Relaxed point defects in Rb2NiSe2 (Immm)

Each is one defect in a periodic cell, named by the atoms that it adds and removes. Nearby atoms may have rearranged, and its site needn't be the most stable one. Unless it was free, the lattice is the bulk crystal's, which may come from another functional.

One Se vacancy (Ni10Rb20Se19, charge +1, atomic moments summing to 0.9 μB), loosely relaxed in r2SCAN:
49
Lattice="9.0265 3.8163 5.0846 -9.0265 3.8163 5.0846 0 -7.6327 10.1692" pbc="T T T"
Rb -1.838 -0.097 3.085
Rb 1.84 -0.088 3.087
Se 0.001 -2.229 5.076
Se -3.549 2.242 5.12
Se 3.551 2.249 5.113
Ni -5.419 3.802 5.085
Ni 5.428 3.803 5.085
Rb -5.43 -0.033 7.038
Rb 5.425 -0.024 7.034
Rb -1.843 -0.099 7.095
Rb 1.849 -0.093 7.094
Rb 0.002 -3.831 8.202
Rb 3.631 3.84 8.212
Rb -3.63 3.859 8.222
Rb 0.009 3.793 8.311
Se -5.399 1.539 10.137
Se -1.807 1.53 10.138
Se 1.809 1.53 10.14
Se 5.401 1.541 10.139
Se -1.789 -6.123 10.19
Se -5.431 -1.523 10.173
Se -1.796 -1.549 10.201
Se 1.8 -1.548 10.2
Se 5.432 -1.522 10.174
Ni -7.219 0.028 10.165
Ni -3.608 -0.01 10.162
Ni 0.001 -0.002 10.172
Ni 3.61 -0.008 10.164
Ni 7.22 0.029 10.166
Se -1.81 6.068 10.159
Se 1.817 6.069 10.155
Ni 0.002 7.6 10.177
Rb -3.636 -3.762 12.119
Rb 0.017 -3.817 12.077
Rb 3.622 -3.764 12.131
Rb -0.002 3.787 12.137
Rb -1.805 0.024 13.302
Rb 1.805 0.018 13.3
Rb -5.442 0.058 13.27
Rb 5.443 0.054 13.268
Ni -1.967 -3.677 15.182
Ni 1.971 -3.681 15.226
Se -3.774 -2.16 15.227
Se 3.759 -2.193 15.218
Se -7.233 -2.312 15.266
Se 0 2.3 15.263
Se 0.007 -2.507 15.353
Rb -1.802 0.006 17.2
Rb 1.8 0.005 17.195

One Ni vacancy (Ni9Rb20Se20, charge -2), relaxed in r2SCAN:
49
Lattice="9.0265 3.8163 5.0846 -9.0265 3.8163 5.0846 0 -7.6327 10.1692" pbc="T T T"
Rb -1.755 0.025 2.898
Rb 1.759 0.026 2.895
Se 0.001 -2.273 5.057
Se -6.933 2.102 5.101
Se 6.932 2.101 5.104
Se 0.001 2.23 5.077
Se -3.508 2.259 5.058
Se 3.51 2.259 5.056
Ni -5.28 3.815 5.083
Ni -1.75 3.815 5.085
Ni 1.752 3.815 5.085
Ni 5.282 3.816 5.084
Rb -5.337 -0.084 7.042
Rb 5.336 -0.088 7.045
Rb -1.78 -0.005 7.008
Rb 1.782 -0.004 7.008
Rb -3.694 3.757 8.159
Rb 3.697 3.758 8.158
Rb -0.001 -3.943 8.307
Rb 0.003 3.927 8.252
Se -5.442 1.533 10.118
Se 5.443 1.532 10.121
Se -5.441 -1.534 10.218
Se -1.804 -1.532 10.179
Se 1.806 -1.533 10.177
Se 5.443 -1.535 10.221
Ni -7.234 -0.001 10.168
Ni -3.617 0 10.169
Ni 0.002 -0.001 10.17
Ni 3.619 -0.001 10.166
Ni 7.236 -0.001 10.169
Se -1.803 1.531 10.161
Se 1.806 1.531 10.16
Rb 0.002 3.942 12.031
Rb -0.001 -3.928 12.084
Rb -3.696 -3.758 12.18
Rb 3.697 -3.759 12.178
Rb -1.78 0.003 13.332
Rb 1.781 0.003 13.33
Rb -5.333 0.086 13.294
Rb 5.339 0.084 13.296
Se -6.932 -2.105 15.233
Se 6.934 -2.104 15.237
Se -3.508 -2.261 15.282
Se 3.509 -2.26 15.279
Se 0.001 -2.232 15.26
Se 0.001 2.272 15.28
Rb -1.755 -0.028 17.443
Rb 1.759 -0.027 17.438

One interstitial Se atom (Ni10Rb20Se21, charge -2), relaxed in r2SCAN:
51
Lattice="9.0265 3.8163 5.0846 -9.0265 3.8163 5.0846 0 -7.6327 10.1692" pbc="T T T"
Rb -1.858 -0.018 3.059
Rb 1.782 -0.002 3.158
Se -0.112 -2.158 5.109
Se -0.112 2.152 5.055
Se 3.626 2.154 5.077
Ni 1.726 3.642 5.056
Ni 5.526 3.641 5.058
Ni -9 3.794 5.141
Ni -1.796 3.793 5.149
Se -7.16 2.255 5.189
Se -3.639 2.255 5.196
Ni -5.4 3.818 5.165
Rb 1.781 -0.003 7.005
Rb 5.464 -0.002 6.999
Rb -5.401 -0.037 7.058
Rb -1.86 0.015 7.103
Rb 0.083 3.799 8.144
Rb 0.111 -3.803 8.217
Rb -3.561 3.815 8.246
Rb 3.626 3.851 8.191
Se 5.386 1.563 10.048
Se 1.844 -1.556 10.08
Se 5.41 -1.556 10.069
Ni 0.025 0.022 10.106
Ni 3.627 -0.002 10.082
Ni 7.226 0.022 10.098
Se 1.864 1.561 10.057
Se -1.661 5.972 10.141
Se -1.768 -1.516 10.203
Se -5.399 -1.202 10.184
Ni -7.299 0.167 10.192
Ni -3.504 0.17 10.19
Se -5.405 1.656 10.17
Se -1.665 1.658 10.191
Se 1.846 -6.078 10.256
Rb 0.107 -3.834 12.118
Rb 3.63 -3.78 12.122
Rb 0.083 3.831 12.189
Rb -3.237 -3.846 12.387
Rb 1.483 0.033 13.045
Rb 5.797 0.036 13.028
Rb -5.394 -0.036 13.296
Rb -1.87 0.016 13.301
Se 3.629 -2.625 15.235
Se -0.004 -2.3 15.216
Se 7.257 -2.302 15.212
Se 3.648 -0.01 15.247
Se -3.615 -2.263 15.346
Se -0.006 2.3 15.29
Rb -1.872 -0.018 17.202
Rb 1.484 -0.026 17.457

One interstitial Se atom (Ni10Rb20Se21, charge -1, atomic moments summing to 1 μB), relaxed in r2SCAN:
51
Lattice="9.0265 3.8163 5.0846 -9.0265 3.8163 5.0846 0 -7.6327 10.1692" pbc="T T T"
Rb -1.841 -0.011 3.074
Rb 1.787 -0.002 3.166
Se -0.098 -2.187 5.103
Se -0.099 2.183 5.061
Se 3.627 2.17 5.077
Ni 1.743 3.668 5.062
Ni 5.512 3.667 5.062
Se -7.171 2.26 5.198
Se -3.627 2.259 5.2
Ni -8.989 3.795 5.15
Ni -5.399 3.817 5.17
Ni -1.809 3.794 5.15
Rb -5.399 -0.032 7.038
Rb 1.787 -0.002 6.997
Rb 5.463 -0.003 6.995
Rb -1.842 0.01 7.089
Rb 0.106 -3.806 8.221
Rb 0.071 3.804 8.158
Rb 3.627 3.843 8.215
Rb -3.562 3.814 8.251
Se 1.855 1.555 10.048
Se 5.399 1.556 10.044
Se 1.838 -1.549 10.072
Se 5.418 -1.55 10.069
Ni 0.037 0.021 10.097
Ni 3.628 -0.001 10.077
Ni 7.218 0.021 10.096
Se -1.672 5.999 10.145
Se -1.76 -1.507 10.2
Se -5.398 -1.228 10.16
Ni -7.282 0.143 10.186
Ni -3.517 0.145 10.186
Se -5.401 1.641 10.17
Se -1.675 1.63 10.186
Se 1.839 -6.084 10.263
Rb 0.103 -3.83 12.113
Rb 3.629 -3.774 12.127
Rb 0.069 3.826 12.173
Rb -3.241 -3.85 12.386
Rb 1.469 0.038 13.031
Rb 5.794 0.039 13.026
Rb -5.396 -0.04 13.294
Rb -1.872 0.011 13.304
Se -0.011 -2.311 15.217
Se 7.264 -2.312 15.214
Se 3.637 -0.009 15.243
Se 3.629 -2.597 15.269
Se -3.609 -2.267 15.348
Se -0.011 2.31 15.285
Rb -1.87 -0.014 17.196
Rb 1.476 -0.033 17.468

One interstitial Rb atom (Ni10Rb21Se20, charge +1), loosely relaxed in r2SCAN:
51
Lattice="9.0265 3.8163 5.0846 -9.0265 3.8163 5.0846 0 -7.6327 10.1692" pbc="T T T"
Ni -0.032 -0.011 0.063
Rb 1.756 0.062 3.012
Rb -1.802 -0.009 3.326
Se 3.662 2.269 4.95
Se 0.012 -2.196 5.069
Se -3.64 2.284 5.076
Se 0.034 2.288 5.08
Ni 5.45 3.804 5.145
Se 7.223 2.253 5.362
Rb 5.392 0.016 7.047
Rb -5.476 0.089 7.019
Rb 1.87 0.087 7.024
Rb -1.805 0.076 7.052
Rb 3.663 3.882 8.092
Rb 0.213 -3.393 8.213
Rb -3.693 3.65 8.222
Rb 0.087 3.65 8.226
Se 1.756 6.086 10.037
Se 5.405 -1.452 10.084
Ni 7.222 0.098 10.12
Se 5.404 1.62 10.147
Se -1.804 -1.483 10.182
Se -5.462 -1.449 10.212
Se 1.855 -1.45 10.209
Ni -7.232 0.08 10.176
Ni -3.622 0.052 10.181
Ni 0.014 0.052 10.177
Ni 3.623 0.08 10.169
Se -5.435 1.59 10.192
Se -1.803 1.57 10.189
Se 1.827 1.59 10.193
Se -1.805 -6.125 10.629
Rb 3.607 -3.821 12.004
Rb -3.652 -3.788 12.088
Rb 0.042 -3.788 12.086
Rb 0.02 3.832 12.134
Rb 7.207 -2.017 12.651
Rb -5.364 0.021 13.286
Rb -1.802 0.037 13.32
Rb 1.759 0.016 13.284
Rb 5.206 0.435 13.287
Ni -5.472 -3.83 15.149
Ni 1.866 -3.829 15.147
Se -7.288 -2.269 15.082
Se -3.666 -2.324 15.12
Se 0.058 -2.327 15.117
Se 3.682 -2.267 15.076
Ni -1.805 -3.835 15.191
Se 0.011 2.363 15.178
Rb 1.81 -0.003 17.091
Rb -1.8 -1.25 17.451

One interstitial Ni atom (Ni11Rb20Se20, charge +2), relaxed in r2SCAN:
51
Lattice="9.0265 3.8163 5.0846 -9.0265 3.8163 5.0846 0 -7.6327 10.1692" pbc="T T T"
Rb -1.802 0.023 3.027
Rb 1.839 0.051 3.106
Se -3.63 2.224 5.04
Se 0.023 2.222 5.037
Ni -5.459 3.75 5.035
Ni -1.804 3.742 4.995
Ni 1.85 3.751 5.036
Se -0.012 -2.217 5.081
Se 3.69 2.281 5.127
Se 7.222 2.289 5.085
Rb 5.42 0 7.105
Rb -5.431 0.061 7.097
Rb -1.804 0.051 7.075
Rb 1.823 0.061 7.096
Rb -3.637 3.729 8.196
Rb 0.03 3.729 8.195
Rb 3.583 3.871 8.192
Rb 0.16 -3.456 8.322
Ni 0.02 0.048 10.25
Se -5.438 1.568 10.242
Se -1.803 1.569 10.234
Se 1.833 1.567 10.238
Se 5.431 1.599 10.168
Se 1.727 6.095 10.213
Se -5.474 -1.464 10.305
Se -1.803 -1.46 10.272
Se 1.868 -1.465 10.307
Ni -3.625 0.048 10.252
Ni -7.256 0.062 10.315
Ni 3.65 0.06 10.316
Ni 7.223 0.078 10.298
Se 5.466 -1.484 10.476
Rb -3.597 -3.876 12.037
Rb -0.016 -3.88 12.032
Ni 7.223 -1.671 12.033
Rb 3.643 -3.841 12.14
Rb -0.002 3.815 12.187
Rb -5.378 0.02 13.374
Rb -1.805 0.012 13.378
Rb 1.771 0.022 13.377
Rb 5.26 0.356 13.41
Se 7.224 -2.298 14.369
Ni 5.452 -3.791 15.042
Se -3.663 -2.395 15.087
Se 0.054 -2.398 15.084
Se -7.235 -2.291 15.186
Se 3.627 -2.289 15.189
Se -0.045 2.332 15.558
Rb -1.806 -0.81 17.145
Rb 1.773 -0.026 17.225
Ni -0.035 0.026 20.13

One interstitial Ni atom (Ni11Rb20Se20, charge +1, atomic moments summing to 0.9 μB), relaxed in r2SCAN:
51
Lattice="9.0265 3.8163 5.0846 -9.0265 3.8163 5.0846 0 -7.6327 10.1692" pbc="T T T"
Rb -1.803 0.016 3.027
Rb 1.833 0.045 3.104
Se -3.624 2.219 5.043
Se 0.015 2.22 5.04
Ni -5.455 3.749 5.039
Ni -1.805 3.747 4.999
Ni 1.845 3.75 5.038
Se -0.008 -2.204 5.081
Se 3.68 2.264 5.131
Se 7.222 2.285 5.1
Rb -1.804 0.041 7.072
Rb 5.426 -0.001 7.122
Rb -5.432 0.06 7.099
Rb 1.826 0.061 7.097
Rb -3.638 3.734 8.198
Rb 0.03 3.734 8.197
Rb 3.587 3.863 8.19
Rb 0.168 -3.473 8.311
Se -5.433 1.584 10.238
Se -1.802 1.572 10.232
Se 1.827 1.584 10.236
Se 5.427 1.611 10.169
Se 1.738 6.081 10.215
Se -5.472 -1.465 10.303
Se -1.803 -1.472 10.262
Se 1.867 -1.466 10.304
Ni -3.624 0.049 10.253
Ni 0.019 0.049 10.254
Ni -7.251 0.068 10.295
Ni 3.644 0.067 10.296
Ni 7.223 0.082 10.265
Se 5.47 -1.494 10.426
Rb -3.596 -3.889 12.029
Rb -0.013 -3.889 12.026
Ni 7.222 -1.683 12.04
Rb 3.655 -3.83 12.146
Rb -0.007 3.815 12.205
Rb -5.379 0.033 13.374
Rb -1.804 0.013 13.371
Rb 1.772 0.035 13.373
Rb 5.253 0.341 13.398
Se 7.223 -2.273 14.428
Ni 5.445 -3.799 15.063
Se -3.661 -2.386 15.092
Se 0.051 -2.387 15.091
Se -7.229 -2.288 15.191
Se 3.62 -2.288 15.194
Se -0.05 2.322 15.51
Rb -1.804 -0.804 17.17
Rb 1.762 -0.016 17.229
Ni -0.027 0.017 20.148

Se in place of one Rb atom (Ni10Rb19Se21, charge -1), loosely relaxed in r2SCAN:
50
Lattice="9.0265 3.8163 5.0846 -9.0265 3.8163 5.0846 0 -7.6327 10.1692" pbc="T T T"
Rb 0.104 0 2.818
Se 3.113 -0.482 4.399
Se -3.625 2.361 5.039
Se -0.089 -2.476 5.093
Se 7.179 2.322 5.07
Se -0.066 2.416 5.142
Se 3.511 2.449 5.128
Rb -1.927 -0.04 6.796
Rb 5.305 0.092 6.984
Rb 1.558 0.129 7.176
Rb -5.542 0.462 7.21
Rb -3.302 4.072 7.946
Rb -0.059 -3.852 8.172
Rb 3.954 3.845 8.211
Rb 0.137 3.86 8.204
Se -1.835 -1.541 10.044
Se -1.939 1.541 9.986
Se 1.727 -6.085 10.112
Se 5.264 -1.609 10.127
Ni -3.68 -0.084 10.106
Ni -0.086 0.041 10.137
Se 1.772 6.126 10.066
Se -5.453 -1.662 10.192
Se 1.685 -1.529 10.21
Ni -7.364 -0.236 10.21
Ni 7.101 -0.13 10.158
Ni 3.515 -0.027 10.174
Se 5.343 1.461 10.172
Se 1.766 1.584 10.248
Se -5.593 1.196 10.527
Rb -3.61 -3.899 12.092
Rb -0.083 -3.814 12.133
Rb -0.128 3.756 12.082
Rb 3.487 -3.928 12.161
Rb -1.929 0.014 13.155
Rb 5.356 -0.011 13.234
Rb 1.765 0.009 13.275
Rb -5.553 -0.063 13.45
Se -3.678 -2.202 15.092
Ni -5.464 -3.765 15.184
Ni -1.852 -3.707 15.193
Ni 5.381 -3.738 15.213
Se 3.576 -2.21 15.205
Se 7.205 -2.237 15.173
Se -0.09 -2.148 15.202
Se -0.162 2.111 15.198
Ni 1.732 -3.67 15.262
Rb -1.932 0.005 17.177
Rb 1.751 -0.023 17.177
Ni -0.051 0.02 20.153

Se in place of one Rb atom (Ni10Rb19Se21, charge -3), relaxed in r2SCAN:
50
Lattice="9.0265 3.8163 5.0846 -9.0265 3.8163 5.0846 0 -7.6327 10.1692" pbc="T T T"
Se 1.811 -0.179 2.889
Rb -1.407 0.02 3.179
Se -3.555 2.293 5.116
Se 7.172 2.295 5.117
Se -0.052 -2.407 5.231
Se -0.027 2.409 5.253
Se 3.644 2.41 5.252
Rb 1.807 -0.002 6.579
Rb -1.825 -0.007 7.117
Rb 5.439 -0.007 7.117
Rb -5.546 0.458 7.115
Rb 0.015 -3.824 8.252
Rb -3.997 3.834 8.261
Rb -0.143 3.827 8.273
Rb 3.761 3.83 8.271
Se 1.809 6.07 9.693
Se -1.758 -6.047 10.143
Se -5.389 -1.601 10.145
Se 1.808 -1.525 10.132
Se 1.808 1.569 10.113
Se -1.712 -1.615 10.233
Se 5.328 -1.614 10.232
Ni 0.014 0.008 10.16
Ni 3.602 0.008 10.157
Se -1.807 1.538 10.236
Se 5.422 1.541 10.238
Ni -7.219 -0.086 10.25
Ni -3.571 -0.096 10.258
Ni 7.185 -0.095 10.259
Se -5.36 1.41 10.315
Rb 0.128 -4.214 12.222
Rb 3.486 -4.214 12.221
Rb -3.579 -3.83 12.16
Rb 0.134 4.27 12.201
Rb 1.807 0.035 13.203
Rb -5.421 -0.006 13.334
Rb -1.826 0.019 13.294
Rb 5.445 0.021 13.295
Se -7.216 -2.315 14.839
Ni -5.437 -3.833 15.121
Se -3.651 -2.231 15.229
Se -0.017 -2.203 15.176
Se 3.632 -2.203 15.176
Se -0.024 2.215 15.233
Ni -1.817 -3.726 15.307
Ni 1.808 -3.716 15.337
Ni 5.434 -3.725 15.307
Rb 1.807 -0.023 16.978
Rb -1.834 -0.014 17.244
Ni 0.028 -0.016 20.206

Se in place of one Rb atom (Ni10Rb19Se21, charge -2, atomic moments summing to 1 μB), loosely relaxed in r2SCAN:
50
Lattice="9.0265 3.8163 5.0846 -9.0265 3.8163 5.0846 0 -7.6327 10.1692" pbc="T T T"
Rb 0.034 0.01 2.839
Se 2.994 -0.413 4.326
Se -3.619 2.339 5.029
Se -0.122 -2.449 5.114
Se 7.175 2.333 5.09
Se 3.526 2.505 5.137
Se -0.063 2.415 5.182
Rb -1.933 -0.036 6.873
Rb 5.262 0.042 6.928
Rb 1.564 0.064 7.157
Rb -5.526 0.346 7.161
Rb -3.314 4.003 7.984
Rb -0.02 -3.863 8.166
Rb 0.133 3.861 8.226
Rb 3.914 3.853 8.222
Se -1.839 1.579 10.008
Se 1.75 -6.09 10.104
Se -1.793 -6.016 10.085
Se -1.733 -1.624 10.073
Se 5.266 -1.61 10.13
Ni -3.63 -0.121 10.098
Ni -0.049 0.021 10.143
Se 1.772 6.111 10.068
Se -5.521 -1.693 10.215
Se 1.734 -1.538 10.219
Ni -7.408 -0.229 10.2
Ni 7.091 -0.117 10.166
Ni 3.537 -0.019 10.185
Se 5.346 1.485 10.16
Se 1.793 1.588 10.234
Se -5.62 1.21 10.374
Rb -3.599 -3.865 12.077
Rb -0.108 3.796 12.097
Rb 3.494 -3.929 12.151
Rb -0.043 -3.83 12.155
Rb -1.937 0.016 13.124
Rb 1.729 0.017 13.275
Rb 5.374 0.036 13.255
Rb -5.534 -0.054 13.386
Se -3.688 -2.214 15.104
Ni -5.461 -3.786 15.177
Ni -1.855 -3.718 15.206
Ni 5.385 -3.686 15.24
Se 3.57 -2.173 15.203
Se -0.116 -2.141 15.209
Se -0.193 2.109 15.205
Ni 1.731 -3.64 15.283
Rb -1.95 0.006 17.196
Rb 1.717 -0.033 17.182
Ni -0.045 0.027 20.164

Rb in place of one Se atom (Ni10Rb21Se19, charge +1, atomic moments summing to 1.8 μB), relaxed in r2SCAN:
50
Lattice="9.0265 3.8163 5.0846 -9.0265 3.8163 5.0846 0 -7.6327 10.1692" pbc="T T T"
Rb -1.974 -0.257 2.959
Rb 1.976 -0.254 2.959
Se 0.001 -2.165 5.084
Se -3.478 2.253 5.11
Se 3.483 2.252 5.111
Ni -5.444 3.773 5.076
Ni 5.446 3.773 5.077
Rb -0.001 1.768 5.177
Rb -5.45 -0.034 6.97
Rb 5.45 -0.035 6.97
Rb -2.017 -0.301 7.206
Rb 2.017 -0.3 7.206
Rb 0.001 -3.898 8.211
Rb -3.611 3.87 8.175
Rb 3.614 3.871 8.178
Rb 0.003 3.848 8.294
Ni -7.214 0.056 10.144
Ni 7.216 0.056 10.147
Se -5.359 1.515 10.105
Se -1.793 1.498 10.113
Se 1.795 1.498 10.113
Se 5.36 1.515 10.106
Se -1.819 6.001 10.106
Se 1.821 6.001 10.108
Se -5.445 -1.514 10.153
Se 5.446 -1.514 10.154
Ni -3.6 -0.035 10.176
Ni 0.001 -0.036 10.172
Ni 3.602 -0.035 10.177
Ni 0.001 7.531 10.152
Se -1.796 -1.582 10.255
Se 1.799 -1.583 10.255
Rb 0.001 -3.807 12.045
Rb 0 3.73 12.131
Rb -3.591 -3.698 12.237
Rb 3.592 -3.698 12.236
Rb -1.814 -0.026 13.336
Rb 1.817 -0.026 13.335
Rb -5.474 0.053 13.271
Rb 5.476 0.054 13.273
Se 0.002 -2.437 15.246
Ni -2.062 -3.445 15.264
Ni 2.065 -3.45 15.264
Se -7.27 -2.373 15.263
Se 7.272 -2.374 15.266
Se -3.933 -2.086 15.298
Se 3.934 -2.086 15.299
Se 0.001 2.33 15.262
Rb -1.815 -0.046 17.173
Rb 1.816 -0.047 17.175

Rb in place of one Se atom (Ni10Rb21Se19, charge -1), relaxed in r2SCAN:
50
Lattice="9.0265 3.8163 5.0846 -9.0265 3.8163 5.0846 0 -7.6327 10.1692" pbc="T T T"
Rb -1.98 -0.219 2.934
Rb 1.98 -0.216 2.936
Se -0.001 -2.111 5.082
Rb -0.019 1.854 5.111
Se -3.45 2.267 5.124
Se 3.457 2.263 5.122
Ni -5.405 3.791 5.078
Ni 5.398 3.792 5.079
Rb -5.444 0.01 6.981
Rb 5.444 0.006 6.981
Rb -2 -0.244 7.206
Rb 1.995 -0.241 7.206
Rb 0.005 -3.888 8.204
Rb -3.603 3.91 8.161
Rb -0.006 3.879 8.24
Rb 3.605 3.915 8.16
Se -5.436 -1.501 10.149
Se 5.436 -1.498 10.149
Ni 7.224 0.086 10.147
Se -1.802 1.535 10.131
Se 1.801 1.546 10.128
Se -5.357 1.565 10.116
Se 5.359 1.563 10.115
Se -1.821 6.008 10.113
Se 1.819 6 10.115
Ni 0.003 7.565 10.15
Se -1.759 -6.142 10.176
Se -1.809 -1.57 10.241
Se 1.812 -1.569 10.242
Ni -3.603 -0.004 10.177
Ni 0.005 -0.012 10.181
Ni 3.597 -0.001 10.176
Ni -7.219 0.087 10.151
Rb 0.005 -3.773 12.069
Rb -0.002 3.75 12.134
Rb -3.58 -3.679 12.267
Rb 3.586 -3.678 12.263
Rb -1.806 -0.034 13.349
Rb 1.814 -0.029 13.345
Rb -5.47 0.065 13.267
Rb 5.475 0.068 13.269
Se 0.011 -2.388 15.226
Ni 2.087 -3.455 15.269
Ni -2.067 -3.428 15.272
Se -7.259 -2.33 15.257
Se -3.905 -2.042 15.308
Se 3.903 -2.031 15.303
Se 0.001 2.34 15.264
Rb -1.803 -0.053 17.183
Rb 1.805 -0.054 17.184

Ni in place of one Se atom (Ni11Rb20Se19, charge +1, atomic moments summing to 1.1 μB), relaxed in r2SCAN:
50
Lattice="9.0265 3.8163 5.0846 -9.0265 3.8163 5.0846 0 -7.6327 10.1692" pbc="T T T"
Rb -1.806 -0.085 3.103
Rb 1.809 -0.083 3.1
Se 0.001 -2.264 5.082
Se 3.493 2.25 5.087
Se -3.491 2.25 5.084
Ni 0.002 2.611 5.077
Ni -5.38 3.783 5.082
Ni 5.381 3.783 5.083
Rb -5.408 -0.032 7.048
Rb 5.409 -0.033 7.048
Rb -1.808 -0.079 7.086
Rb 1.809 -0.081 7.088
Rb 0.001 -3.826 8.198
Rb -3.63 3.797 8.228
Rb 3.633 3.797 8.23
Rb 0.002 3.811 8.304
Se -5.421 -1.536 10.181
Se -1.802 -1.548 10.184
Se 1.805 -1.549 10.185
Se 5.423 -1.536 10.182
Ni -7.22 0.007 10.163
Ni -3.61 -0.009 10.176
Ni 0.002 -0.009 10.154
Ni 3.612 -0.01 10.177
Ni 7.222 0.007 10.165
Se -5.411 1.533 10.151
Se -1.805 1.528 10.153
Se 1.808 1.528 10.153
Se 5.412 1.533 10.151
Se -1.835 6.067 10.163
Se 1.837 6.067 10.163
Ni 0.001 7.584 10.173
Rb 0.001 -3.802 12.037
Rb -3.603 -3.79 12.116
Rb 3.605 -3.791 12.116
Rb 0.001 3.778 12.147
Rb -5.43 0.041 13.278
Rb -1.814 0.038 13.281
Rb 1.818 0.037 13.281
Rb 5.434 0.042 13.278
Ni -1.816 -3.726 15.249
Ni 1.819 -3.727 15.249
Se 0.001 -2.309 15.246
Se -7.217 -2.335 15.251
Se -3.664 -2.255 15.251
Se 3.666 -2.255 15.251
Se 7.219 -2.336 15.255
Se 0.002 2.281 15.267
Rb -1.81 0.013 17.199
Rb 1.812 0.013 17.199

Ni in place of one Se atom (Ni11Rb20Se19, charge -1, atomic moments summing to 1.1 μB), loosely relaxed in r2SCAN:
50
Lattice="9.0265 3.8163 5.0846 -9.0265 3.8163 5.0846 0 -7.6327 10.1692" pbc="T T T"
Rb -1.804 0.003 3.11
Rb 1.804 0.02 3.108
Se 0.005 -2.267 5.083
Se 3.587 2.245 5.099
Se -3.572 2.254 5.092
Ni -0.018 2.585 5.077
Ni -5.418 3.787 5.084
Ni 5.422 3.786 5.084
Rb -5.398 -0.003 7.03
Rb -1.794 0.015 7.03
Rb 1.793 0.027 7.031
Rb 5.401 -0.014 7.033
Rb 0.002 -3.849 8.219
Rb -3.614 3.838 8.169
Rb 0.004 3.79 8.199
Rb 3.617 3.844 8.172
Se -5.413 1.54 10.147
Se 1.804 -1.552 10.17
Se -5.417 -1.547 10.171
Se -1.799 -1.546 10.173
Se 5.419 -1.544 10.176
Ni -7.217 0 10.163
Ni -3.612 -0.01 10.17
Ni 0.005 0 10.17
Ni 3.611 -0.011 10.172
Ni 7.226 -0.002 10.164
Se -1.814 1.532 10.172
Se 1.82 1.539 10.171
Se 5.414 1.534 10.151
Se -1.82 6.031 10.174
Se 1.825 6.029 10.177
Ni 0.002 7.584 10.158
Rb -0.002 -3.874 12.131
Rb 0.003 3.798 12.124
Rb -3.569 -3.783 12.184
Rb 3.567 -3.785 12.189
Rb -5.448 0.032 13.285
Rb -1.81 -0.049 13.326
Rb 1.818 -0.048 13.319
Rb 5.45 0.027 13.29
Se 0.005 -2.378 15.234
Se -7.237 -2.309 15.232
Se 7.237 -2.316 15.232
Ni 1.867 -3.78 15.26
Ni -1.88 -3.749 15.254
Se -3.753 -2.182 15.258
Se 3.752 -2.187 15.261
Se 0.006 2.266 15.263
Rb -1.814 -0.076 17.202
Rb 1.819 -0.073 17.208

Ni in place of one Rb atom (Ni11Rb19Se20, charge +1), relaxed in r2SCAN:
50
Lattice="9.0265 3.8163 5.0846 -9.0265 3.8163 5.0846 0 -7.6327 10.1692" pbc="T T T"
Ni 0.038 0.041 0.271
Rb -1.447 0.12 3.132
Se 0.041 -2.327 4.909
Se -3.628 2.318 5.177
Se 7.239 2.32 5.178
Se 0.006 2.414 5.17
Se 3.606 2.412 5.165
Ni -5.454 3.856 5.354
Se -7.221 2.506 6.237
Rb 1.805 0.055 6.807
Rb -5.297 -0.239 6.949
Rb -1.761 0.051 6.989
Rb 5.371 0.052 6.991
Rb 0.009 -3.783 8.184
Rb -3.961 3.931 8.217
Rb -0.102 3.864 8.255
Rb 3.721 3.86 8.251
Ni -7.22 1.889 8.508
Se -5.458 1.489 9.995
Se 1.805 1.536 10.023
Se -1.753 -6.06 10.103
Se -1.801 -1.539 10.126
Se 1.805 -1.507 10.081
Se 5.411 -1.54 10.125
Ni -7.221 -0.064 10.071
Ni -3.639 -0.049 10.059
Ni -0.014 0.014 10.086
Ni 3.623 0.013 10.088
Ni 7.248 -0.048 10.059
Se -1.887 1.516 10.076
Se 5.495 1.516 10.078
Se 1.806 -6.07 10.211
Se -5.427 -1.592 10.173
Rb -0.119 3.574 12.036
Rb -3.554 -3.843 12.155
Rb 0.039 -3.833 12.173
Rb 3.57 -3.834 12.172
Rb 1.807 -0.039 13.239
Rb 5.433 -0.022 13.249
Rb -5.422 0.03 13.267
Rb -1.821 -0.021 13.25
Se -3.662 -2.245 15.19
Ni -1.828 -3.739 15.302
Ni 1.806 -3.692 15.329
Ni 5.439 -3.738 15.3
Se -0.026 -2.185 15.296
Se 3.637 -2.186 15.293
Se 0.01 2.225 15.26
Rb -1.866 -0.025 17.238
Rb 1.806 -0.007 17.335
